Relaxed surfaces of Bi2B3Br3 (I4/mcm)

Miller indices refer to the conventional cell with roughly a = 13.6 Å, c = 18.5 Å. A slab's termination, or an adsorbate's site, needn't be the most stable one. Unless it was free, the lattice is the bulk crystal's, which may come from another functional.

A (100) slab (48 B, 32 Bi and 48 Br atoms), relaxed in r2SCAN+rVV10 with the first 52 atoms held:
128
Lattice="13.7208 0 0 0 18.5417 0 0 0 28.4218" pbc="T T F"
Br 3.551 0 11.647
Bi 4.856 3.303 11.612
Bi 8.864 5.968 11.612
Br 10.17 9.271 11.647
Bi 8.864 12.574 11.612
Bi 4.856 15.239 11.612
B 12.694 0.892 11.808
B 1.027 8.379 11.808
B 1.027 10.163 11.808
B 12.694 17.65 11.808
Br 1.303 3.135 12.084
Br 12.418 6.136 12.084
Br 12.418 12.406 12.084
Br 1.303 15.407 12.084
B 0.387 0 12.432
B 13.333 9.271 12.432
Bi 7.692 3.303 12.785
Bi 6.029 5.968 12.785
Bi 6.029 12.574 12.785
Bi 7.692 15.239 12.785
Br 11.522 1.938 12.979
Br 2.198 7.333 12.979
Br 2.198 11.209 12.979
Br 11.522 16.603 12.979
Br 7.726 0 14.09
Br 5.994 9.271 14.09
Br 0.866 0 14.331
Br 12.855 9.271 14.331
Br 4.662 1.938 15.443
Br 9.059 7.333 15.443
Br 9.059 11.209 15.443
Br 4.662 16.603 15.443
Bi 0.831 3.303 15.637
Bi 12.889 5.968 15.637
Bi 12.889 12.574 15.637
Bi 0.831 15.239 15.637
B 7.248 0 15.99
B 6.473 9.271 15.99
Br 8.163 3.135 16.338
Br 5.557 6.136 16.338
Br 5.557 12.406 16.338
Br 8.163 15.407 16.338
B 5.833 0.892 16.614
B 7.887 8.379 16.614
B 7.887 10.163 16.614
B 5.833 17.65 16.614
Br 10.411 0 16.775
Bi 11.717 3.303 16.81
Bi 2.004 5.968 16.81
Br 3.31 9.271 16.775
Bi 2.004 12.574 16.81
Bi 11.717 15.239 16.81
Br 12.892 0 7.23
Br 0.829 9.271 7.23
Br 2.232 1.945 8.636
Br 11.489 7.325 8.636
Br 11.489 11.216 8.636
Br 2.232 16.596 8.636
Bi 6.038 3.312 8.795
Bi 7.683 5.959 8.795
Bi 7.683 12.582 8.795
Bi 6.038 15.23 8.795
B 13.342 0 9.113
B 0.378 9.271 9.113
Br 12.419 3.116 9.42
Br 1.302 6.155 9.42
Br 1.302 12.387 9.42
Br 12.419 15.426 9.42
B 1.033 0.892 9.761
B 12.688 8.379 9.761
B 12.688 10.163 9.761
B 1.033 17.65 9.761
Br 10.164 0 9.953
Bi 8.912 3.315 9.958
Bi 4.809 5.956 9.958
Br 3.557 9.271 9.953
Bi 4.809 12.585 9.958
Bi 8.912 15.227 9.958
B 13.095 1.442 10.143
B 0.626 7.829 10.143
B 0.626 10.712 10.143
B 13.095 17.1 10.143
B 12.083 0 10.389
B 1.638 9.271 10.389
B 1.646 0 11.175
B 12.075 9.271 11.175
B 0.623 1.439 11.41
B 13.097 7.832 11.41
B 13.097 10.709 11.41
B 0.623 17.103 11.41
B 7.484 1.439 17.012
B 6.237 7.832 17.012
B 6.237 10.709 17.012
B 7.484 17.103 17.012
B 8.506 0 17.247
B 5.215 9.271 17.247
B 5.223 0 18.032
B 8.498 9.271 18.032
B 6.234 1.442 18.279
B 7.486 7.829 18.279
B 7.486 10.712 18.279
B 6.234 17.1 18.279
Br 3.304 0 18.469
Bi 2.052 3.315 18.464
Bi 11.669 5.956 18.464
Br 10.417 9.271 18.469
Bi 11.669 12.585 18.464
Bi 2.052 15.227 18.464
B 7.894 0.892 18.66
B 5.827 8.379 18.66
B 5.827 10.163 18.66
B 7.894 17.65 18.66
Br 5.558 3.116 19.002
Br 8.162 6.155 19.002
Br 8.162 12.387 19.002
Br 5.558 15.426 19.002
B 6.482 0 19.309
B 7.239 9.271 19.309
Bi 12.899 3.312 19.627
Bi 0.822 5.959 19.627
Bi 0.822 12.582 19.627
Bi 12.899 15.23 19.627
Br 9.092 1.945 19.786
Br 4.629 7.325 19.786
Br 4.629 11.216 19.786
Br 9.092 16.596 19.786
Br 6.031 0 21.192
Br 7.69 9.271 21.192

A (001) slab (48 B, 32 Bi and 48 Br atoms), relaxed in r2SCAN+rVV10 with the first 96 atoms held:
128
Lattice="13.7208 0 0 0 13.7208 0 0 0 35.6667" pbc="T T F"
B 6.232 0.628 11.759
B 13.093 6.232 11.759
B 0.628 7.489 11.759
B 7.489 13.093 11.759
B 7.887 1.027 12.306
B 1.027 5.833 12.306
B 12.694 7.887 12.306
B 5.833 12.694 12.306
B 5.209 0.387 13.198
Br 3.31 0.866 13.198
B 6.473 1.651 13.198
Br 12.855 3.31 13.198
Br 5.994 3.551 13.198
B 13.333 5.209 13.198
Br 10.17 5.994 13.198
B 12.07 6.473 13.198
B 1.651 7.248 13.198
Br 3.551 7.726 13.198
B 0.387 8.511 13.198
Br 7.726 10.17 13.198
Br 0.866 10.411 13.198
B 7.248 12.07 13.198
Br 10.411 12.855 13.198
B 8.511 13.333 13.198
B 7.887 1.027 14.09
B 1.027 5.833 14.09
B 12.694 7.887 14.09
B 5.833 12.694 14.09
B 6.232 0.628 14.637
B 13.093 6.232 14.637
B 0.628 7.489 14.637
B 7.489 13.093 14.637
Br 9.059 2.198 15.136
Br 2.198 4.662 15.136
Br 11.522 9.059 15.136
Br 4.662 11.522 15.136
Br 5.557 1.303 16.333
Br 12.418 5.557 16.333
Br 1.303 8.163 16.333
Br 8.163 12.418 16.333
Bi 2.004 0.831 16.501
Bi 12.889 2.004 16.501
Bi 6.029 4.856 16.501
Bi 8.864 6.029 16.501
Bi 4.856 7.692 16.501
Bi 7.692 8.864 16.501
Bi 0.831 11.717 16.501
Bi 11.717 12.889 16.501
Bi 11.717 0.831 19.166
Bi 0.831 2.004 19.166
Bi 7.692 4.856 19.166
Bi 4.856 6.029 19.166
Bi 8.864 7.692 19.166
Bi 6.029 8.864 19.166
Bi 12.889 11.717 19.166
Bi 2.004 12.889 19.166
Br 8.163 1.303 19.334
Br 1.303 5.557 19.334
Br 12.418 8.163 19.334
Br 5.557 12.418 19.334
Br 4.662 2.198 20.53
Br 11.522 4.662 20.53
Br 2.198 9.059 20.53
Br 9.059 11.522 20.53
B 7.489 0.628 21.029
B 0.628 6.232 21.029
B 13.093 7.489 21.029
B 6.232 13.093 21.029
B 5.833 1.027 21.577
B 12.694 5.833 21.577
B 1.027 7.887 21.577
B 7.887 12.694 21.577
B 8.511 0.387 22.469
Br 10.411 0.866 22.469
B 7.248 1.651 22.469
Br 0.866 3.31 22.469
Br 7.726 3.551 22.469
B 0.387 5.209 22.469
Br 3.551 5.994 22.469
B 1.651 6.473 22.469
B 12.07 7.248 22.469
Br 10.17 7.726 22.469
B 13.333 8.511 22.469
Br 5.994 10.17 22.469
Br 12.855 10.411 22.469
B 6.473 12.07 22.469
Br 3.31 12.855 22.469
B 5.209 13.333 22.469
B 5.833 1.027 23.36
B 12.694 5.833 23.36
B 1.027 7.887 23.36
B 7.887 12.694 23.36
B 7.489 0.628 23.908
B 0.628 6.232 23.908
B 13.093 7.489 23.908
B 6.232 13.093 23.908
Bi 11.571 0.253 7.578
Bi 0.253 2.15 7.578
Bi 13.467 11.571 7.578
Bi 2.15 13.467 7.578
Br 5.489 1.35 10.102
Br 12.371 5.489 10.102
Br 1.35 8.232 10.102
Br 8.232 12.371 10.102
Bi 1.739 1.359 10.217
Bi 12.362 1.739 10.217
Bi 1.359 11.982 10.217
Bi 11.982 12.362 10.217
Br 9.047 2.223 11.285
Br 2.223 4.674 11.285
Br 11.498 9.047 11.285
Br 4.674 11.498 11.285
Br 4.637 2.186 24.381
Br 11.535 4.637 24.381
Br 2.186 9.083 24.381
Br 9.083 11.535 24.381
Bi 8.219 5.121 25.45
Bi 5.121 5.502 25.45
Bi 8.6 8.219 25.45
Bi 5.502 8.6 25.45
Br 8.21 1.371 25.565
Br 1.371 5.51 25.565
Br 12.349 8.21 25.565
Br 5.51 12.349 25.565
Bi 6.607 4.71 28.089
Bi 9.01 6.607 28.089
Bi 4.71 7.114 28.089
Bi 7.114 9.01 28.089

A (301) slab (72 B, 48 Bi and 72 Br atoms), relaxed in r2SCAN+rVV10 with the first 133 atoms held:
192
Lattice="13.7208 0 0 6.8604 28.6461 0 0 0 32.456" pbc="T T F"
B 7.489 28.25 11.632
B 12.694 6.738 11.687
Bi 7.692 11.045 11.743
Br 12.855 17.209 11.67
Bi 14.552 23.316 11.832
B 14.349 6.111 11.943
B 19.554 27.623 11.888
Br 3.551 7.565 12.057
B 12.694 8.47 12.114
Bi 4.856 1.365 12.276
Br 18.383 24.595 12.348
B 7.248 26.608 12.28
Br 15.024 10.714 12.383
Bi 6.029 13.632 12.381
B 15.372 7.451 12.522
Br 15.919 15.004 12.519
B 14.349 8.906 12.632
Br 1.303 1.089 12.693
Bi 8.864 3.952 12.914
Bi 4.856 10.764 12.881
Br 12.418 13.627 13.102
B 13.093 5.81 13.163
B 12.07 7.265 13.274
Br 18.383 28.359 13.276
Bi 7.692 1.084 13.414
Br 12.418 4.002 13.412
Br 15.919 18.767 13.448
Bi 8.864 13.351 13.52
B 13.333 16.754 13.515
B 14.748 6.246 13.681
Br 10.17 7.151 13.738
B 13.093 8.605 13.852
B 14.748 15.739 13.907
Br 14.587 26.21 13.891
Bi 6.029 20.046 13.963
Bi 6.029 3.671 14.052
B 14.748 7.978 14.108
Br 7.726 26.153 14.125
B 13.093 15.112 14.163
Br 10.17 16.566 14.277
B 14.748 17.471 14.334
B 13.333 6.963 14.501
Bi 8.864 10.366 14.496
Br 2.198 4.95 14.568
Br 12.418 19.715 14.604
Bi 7.692 22.633 14.601
B 12.07 16.452 14.742
Br 11.522 24.005 14.74
Br 12.418 10.09 14.913
B 13.093 17.907 14.853
Bi 4.856 12.953 15.134
Bi 8.864 19.765 15.102
Br 15.024 22.628 15.322
B 14.349 14.811 15.383
Br 2.198 8.713 15.496
B 15.372 16.266 15.494
Bi 6.029 10.085 15.634
Br 15.024 13.003 15.632
Bi 18.577 22.352 15.74
B 14.108 25.756 15.735
Br 11.522 27.768 15.668
B 12.694 15.247 15.901
Br 17.271 16.152 15.959
Br 5.994 6.565 16.111
B 14.349 17.606 16.072
B 12.694 24.74 16.127
Bi 0.831 0.401 16.183
Br 12.855 6.508 16.345
Bi 7.692 12.672 16.273
B 12.694 16.979 16.329
B 14.349 24.113 16.384
Br 17.271 25.568 16.497
B 12.694 26.472 16.555
B 14.108 15.964 16.721
Bi 4.856 19.367 16.716
Br 8.163 0.07 16.824
Bi 12.889 2.988 16.822
Br 11.522 13.951 16.788
Br 9.059 4.36 16.96
B 15.372 25.453 16.962
Br 15.024 19.091 17.134
B 14.349 26.908 17.073
Bi 11.717 0.12 17.322
Bi 8.864 21.954 17.354
Br 5.557 2.983 17.542
B 13.093 23.812 17.603
Br 11.522 17.714 17.716
B 12.07 25.267 17.714
Br 9.059 8.123 17.888
Bi 7.692 19.086 17.855
Br 12.418 22.004 17.852
Bi 2.004 2.707 17.96
B 6.473 6.11 17.955
B 14.748 24.248 18.122
Br 10.17 25.153 18.179
B 7.887 5.095 18.348
Br 7.726 15.566 18.331
B 13.093 26.607 18.293
Bi 12.889 9.402 18.404
Bi 6.029 21.673 18.493
B 14.748 25.98 18.549
B 6.232 4.468 18.604
Br 14.587 15.509 18.565
Br 3.31 5.922 18.718
B 7.887 6.827 18.775
B 13.333 24.965 18.941
Bi 8.864 28.368 18.936
Br 5.557 9.071 19.044
Bi 14.552 11.989 19.042
Br 15.919 22.952 19.008
B 5.209 5.808 19.182
Br 4.662 13.361 19.18
B 6.232 7.263 19.293
Br 12.418 28.092 19.354
Bi 15.725 9.121 19.542
Bi 11.717 2.309 19.575
B 7.489 4.167 19.824
Br 8.163 11.984 19.763
B 8.511 5.622 19.934
Br 15.919 26.716 19.937
Br 8.163 2.359 20.073
Br 4.662 17.124 20.108
Bi 19.75 28.087 20.075
Bi 11.717 11.708 20.18
B 7.248 15.112 20.176
B 5.833 4.603 20.342
Br 10.411 5.508 20.399
B 7.489 6.962 20.513
B 5.833 14.096 20.568
Bi 0.831 2.028 20.713
B 5.833 6.335 20.769
B 7.489 13.469 20.824
Br 12.855 24.51 20.785
Br 19.683 27.887 7.24
Bi 13.901 21.927 7.331
Br 8.962 25.677 8.021
Bi 11.911 24.052 8.511
Br 19.134 24.34 8.625
Br 2.206 0.749 9.032
Bi 11.539 20.983 9.022
Bi 15.005 24.347 8.953
B 20.153 27.423 9.062
Bi 6.024 2.068 9.541
Br 14.564 8.21 9.452
B 7.834 26.394 9.451
Bi 15.814 21.435 9.677
B 6.181 25.769 9.708
Br 16.988 27.211 9.924
B 7.868 28.117 9.891
Br 12.417 1.724 10.13
Bi 7.664 4.637 10.187
Br 11.499 5.982 10.337
B 18.914 27.111 10.313
B 19.94 28.567 10.414
Bi 8.894 1.789 10.665
Br 1.301 4.656 10.834
B 7.455 25.457 10.915
B 8.493 26.896 11.034
Br 8.147 23.635 11.116
Bi 4.788 4.346 11.319
B 14.108 7.758 11.282
Br 11.501 9.764 11.267
Bi 13.454 20.435 11.394
Bi 11.559 23.045 11.38
B 19.542 25.895 11.459
Br 10.401 26.712 11.465
Br 10.411 14.929 20.887
B 5.841 15.832 20.991
Br 4.639 3.302 21.177
B 7.248 5.313 21.174
Bi 11.713 8.761 21.183
Br 8.241 18.047 21.185
B 8.52 14.807 21.383
B 7.498 16.264 21.501
Br 8.165 8.415 21.612
Bi 15.824 11.374 21.764
B 6.238 13.168 22.045
Br 4.642 7.084 22.117
B 5.219 14.623 22.151
Bi 14.585 8.512 22.3
Br 5.566 11.36 22.34
B 7.899 13.609 22.544
Br 17.026 14.523 22.566
B 6.239 15.974 22.735
Bi 12.942 11.087 22.908
Br 7.703 4.855 22.998
B 7.904 15.341 22.977
Br 9.096 12.3 23.371
B 6.486 14.321 23.386
Br 5.515 17.41 23.813
Br 9.092 16.054 24.328
Br 6.038 13.855 25.21

A (110) slab (48 B, 32 Bi and 48 Br atoms), relaxed in r2SCAN+rVV10 with the first 104 atoms held:
128
Lattice="13.4193 0 0 -0.6097 13.4054 0 0 0 37.8739" pbc="T T F"
Br 12.17 1.194 12.188
Br 7.654 5.509 12.188
Br 0.732 7.788 12.243
Br 5.063 12.321 12.243
B 9.296 2.707 12.634
B 10.528 3.996 12.634
B 3.544 9.437 12.645
B 2.252 10.671 12.645
B 10.954 2.356 13.192
B 8.87 4.347 13.192
B 1.903 9.013 13.198
B 3.892 11.095 13.198
Br 2.599 0.198 14.086
B 9.56 1.697 14.086
Br 6.414 2.358 14.086
B 8.275 2.924 14.086
B 11.549 3.778 14.086
Br -0.009 4.345 14.086
B 10.264 5.006 14.086
Br 3.806 6.505 14.086
Br 10.746 6.891 14.086
B 3.332 8.406 14.086
Br 6.484 9.308 14.086
B 4.564 9.695 14.086
B 1.231 10.413 14.086
Br 12.73 10.801 14.086
B 2.464 11.702 14.086
Br 8.469 13.217 14.086
B 10.954 2.356 14.979
B 8.87 4.347 14.979
B 1.903 9.013 14.974
B 3.892 11.095 14.974
B 9.296 2.707 15.538
B 10.528 3.996 15.538
B 3.544 9.437 15.527
B 2.252 10.671 15.527
Br 0.732 7.788 15.929
Br 5.063 12.321 15.929
Br 12.17 1.194 15.984
Br 7.654 5.509 15.984
Bi 1.682 2.961 16.932
Bi 4.722 3.742 16.932
Bi 9.286 8.518 16.932
Bi 9.928 11.59 16.932
Br 8.573 1.95 17.195
Br 11.251 4.753 17.195
Br 4.27 8.743 17.209
Br 1.525 11.366 17.209
Bi 3.731 1.003 18.108
Bi 2.673 5.7 18.108
Bi 11.977 9.632 18.108
Bi 7.237 10.476 18.108
Bi 5.573 2.93 19.766
Bi 0.832 3.773 19.766
Bi 10.136 7.706 19.766
Bi 9.078 12.403 19.766
Br 11.285 2.04 20.665
Br 8.54 4.663 20.665
Br 1.559 8.653 20.679
Br 4.237 11.455 20.679
Bi 2.881 1.815 20.942
Bi 3.524 4.888 20.942
Bi 8.087 9.664 20.942
Bi 11.127 10.445 20.942
Br 7.746 1.085 21.945
Br 12.078 5.618 21.945
Br 5.155 7.897 21.89
Br 0.64 12.212 21.89
B 10.558 2.734 22.347
B 9.266 3.969 22.347
B 2.282 9.409 22.336
B 3.514 10.699 22.336
B 8.918 2.311 22.9
B 10.906 4.392 22.9
B 3.94 9.058 22.895
B 1.856 11.05 22.895
Br 4.341 0.188 23.788
B 10.346 1.703 23.788
Br 0.08 2.605 23.788
B 11.578 2.993 23.788
B 8.246 3.71 23.788
Br 6.325 4.098 23.788
B 9.478 4.999 23.788
Br 2.064 6.514 23.788
Br 9.003 6.901 23.788
B 2.545 8.4 23.788
Br 12.819 9.061 23.788
B 1.261 9.627 23.788
B 4.534 10.481 23.788
Br 6.396 11.048 23.788
B 3.25 11.708 23.788
Br 10.211 13.208 23.788
B 8.918 2.311 24.676
B 10.906 4.392 24.676
B 3.94 9.058 24.681
B 1.856 11.05 24.681
B 10.558 2.734 25.229
B 9.266 3.969 25.229
B 2.282 9.409 25.24
B 3.514 10.699 25.24
Br 7.746 1.085 25.631
Br 12.078 5.618 25.631
Br 5.155 7.897 25.686
Br 0.64 12.212 25.686
Bi 8.074 9.821 7.531
Bi 11.141 10.288 7.531
Bi 9.925 7.663 8.724
Bi 9.289 12.445 8.724
Bi 11.949 9.415 10.374
Bi 7.265 10.693 10.374
Br 8.587 1.928 10.985
Br 11.237 4.774 10.985
Br 4.302 8.735 10.981
Br 1.493 11.374 10.981
Bi 9.128 8.539 11.538
Bi 10.086 11.569 11.538
Bi 2.723 1.836 26.336
Bi 3.681 4.866 26.336
Br 11.316 2.032 26.893
Br 8.508 4.671 26.893
Br 1.572 8.631 26.889
Br 4.223 11.477 26.889
Bi 5.544 2.712 27.5
Bi 0.861 3.99 27.5
Bi 3.52 0.96 29.15
Bi 2.884 5.742 29.15
Bi 1.669 3.118 30.343
Bi 4.736 3.585 30.343

A (213) slab (72 B, 48 Bi and 72 Br atoms), relaxed in r2SCAN+rVV10 with the first 136 atoms held:
192
Lattice="13.4193 0 0 -6.4048 29.8679 0 0 0 32.2543" pbc="T T F"
Bi 2.052 4.362 11.543
B 12.126 1.169 11.643
B 10.515 8.721 11.634
Br 7.633 10.215 11.648
Br 5.56 20.156 11.585
Bi 2.902 7.306 11.699
Bi -2.512 24.343 11.843
B 10.485 1.803 11.932
B -1.246 9.345 11.85
Bi -1.662 27.287 11.998
B 5.721 29.306 12.042
Br 7.545 0.37 12.129
Bi 4.951 14.438 12.065
B 10.779 10.363 12.291
Br 3.354 27.068 12.279
Bi 6.792 4.551 12.365
Br -0.03 12.326 12.356
B 9.465 0.457 12.507
Br 2.469 22.316 12.505
B 4.081 28.862 12.579
Br 9.792 7.277 12.743
Br 6.066 23.666 12.971
B 11.777 2.08 13.135
B 12.798 0.618 13.206
Br -0.03 8.626 13.208
Bi -4.353 26.391 13.348
Br 12.504 3.875 13.434
Br 2.469 18.616 13.357
B 5.079 20.579 13.422
Br 1.299 0.705 13.584
Bi -2.512 16.504 13.648
B 10.137 1.637 13.671
Bi 4.101 3.656 13.715
Br 3.818 10.7 13.752
B 5.373 29.139 13.782
Bi 4.951 6.6 13.871
B 3.685 21.598 13.863
Bi -0.463 23.637 14.015
Br 10.298 10.786 14.129
Br 8.225 20.728 14.066
B 5.343 22.221 14.08
B 3.732 29.773 14.07
Bi 0.387 26.581 14.17
B 3.685 19.857 14.264
Br 6.066 17.607 14.366
B 11.565 0.907 14.463
Br 6.892 12.783 14.589
B 6.363 20.855 14.618
Br 8.966 2.842 14.652
B 5.343 19.391 14.732
Bi -3.503 23.812 14.776
Br 6.099 27.656 14.836
Bi -2.304 27.976 14.992
Bi -1.662 13.925 15.075
Br 3.354 14.245 15.232
Bi -0.463 18.09 15.292
B 4.111 22.511 15.336
Br 6.892 9.192 15.416
B 3.09 21.046 15.45
Br 2.561 29.118 15.479
B 4.293 11.126 15.605
Br 3.388 24.295 15.702
B 5.769 22.045 15.804
Br 5.56 1.247 15.939
Bi 9.066 15.321 15.898
B 5.721 12.128 15.998
B 4.111 19.68 15.988
Br 1.228 21.174 16.002
Bi -3.503 18.265 16.053
Bi 10.907 5.434 16.197
B 5.769 20.303 16.205
Br 12.04 1.334 16.315
B 4.081 12.762 16.286
Bi -1.662 8.378 16.353
B 5.721 10.397 16.396
Bi -1.454 25.397 16.42
Br 1.14 11.329 16.484
Br 3.354 8.158 16.634
B 4.374 21.322 16.646
Bi 0.387 15.51 16.72
Br 6.984 23.285 16.71
Br 2.469 3.407 16.86
B 4.081 9.953 16.933
B 3.06 11.416 16.862
Br 3.388 18.236 17.097
Br 6.066 4.757 17.325
B 5.373 13.039 17.489
B 6.393 11.577 17.561
Br 6.984 19.585 17.562
Bi 9.066 7.482 17.703
Br -3.936 29.575 17.712
B 5.079 1.67 17.776
Br 6.099 14.834 17.788
Br 8.313 11.664 17.939
B 3.732 12.595 18.026
Bi 4.502 27.463 18.002
B 5.373 10.23 18.136
Bi -2.304 14.614 18.069
Br -2.587 21.658 18.107
B 3.685 2.689 18.218
Bi -1.454 17.558 18.225
Br 8.225 1.819 18.42
B 5.343 3.312 18.434
Bi -0.463 4.727 18.369
B 3.732 10.864 18.425
Bi 0.387 7.671 18.525
Br 3.893 21.745 18.483
B 3.685 0.947 18.619
Br -0.339 28.565 18.72
B 5.161 11.866 18.817
Br 0.488 23.742 18.943
B 6.363 1.946 18.972
Br 2.561 13.8 19.006
B 5.343 0.481 19.086
Bi 9.916 4.903 19.13
Br 6.099 8.747 19.19
Bi 11.115 9.067 19.347
Bi 5.353 24.884 19.43
Br -3.051 25.204 19.587
Bi 6.551 29.048 19.646
B 4.111 3.602 19.691
B 3.09 2.137 19.804
Br 2.561 10.209 19.833
Br 0.488 20.15 19.77
B -2.112 22.085 19.96
Br 3.388 5.386 20.056
B 5.769 3.136 20.158
B 4.111 0.771 20.343
Bi 2.661 26.279 20.252
Br 1.228 2.264 20.357
B -0.684 23.087 20.352
Bi 3.511 29.224 20.408
B 5.769 1.394 20.559
B -2.324 23.721 20.641
Br 5.635 12.293 20.67
Bi 11.965 6.488 20.774
Br -1.551 9.197 7.198
Bi 3.705 13.125 7.68
Bi 4.261 16.13 7.678
Br 8.876 11.377 8.151
Br -0.961 12.713 8.633
Br 8.899 7.622 9.013
B -1.951 9.613 9.048
Bi 3.905 5.573 9.32
Bi 1.804 15.034 9.255
Br 3.798 29.62 9.419
B 10.077 10.633 9.508
Br 1.198 9.783 9.685
B -1.686 11.257 9.723
Bi 6.025 12.716 9.683
Bi 6.539 15.738 9.687
B 10.083 8.888 9.908
Br -0.941 6.651 10.05
Br -0.168 1.886 10.221
B -0.669 9.895 10.251
B -1.672 8.427 10.375
Bi 4.75 2.979 10.726
Bi 2.986 12.583 10.678
Bi 3.836 16.959 10.691
Br 9.77 3.29 10.878
Bi 5.976 7.137 10.957
B 10.508 11.545 10.981
B 9.496 10.082 11.094
Br 6.842 28.049 11.064
B 10.693 0.168 11.248
B -1.251 11.083 11.444
Br 9.767 13.324 11.359
B -0.689 21.357 20.743
Br 8.159 22.343 20.779
Br -3.087 19.139 20.905
B 4.376 2.416 21.014
Br 6.966 4.406 21.04
Bi 7.447 26.436 21.085
B -3.351 22.386 21.208
B -2.33 20.915 21.272
Br -3.017 29.176 21.406
B -1.03 24.001 21.835
Br 6.957 0.647 21.914
B -0.016 22.538 21.903
Br -0.312 25.802 22.121
Br 1.909 22.655 22.234
B -2.671 23.556 22.377
Bi 4.719 25.561 22.406
B -1.033 21.176 22.483
Bi 5.585 28.501 22.548
B -2.687 21.813 22.776
Br 3.977 2.842 22.858
B -1.245 22.82 23.167
Br -3.792 24.834 23.337
Br -0.291 19.711 23.509
Br -3.843 21.086 24.147
Br -0.754 23.252 24.988
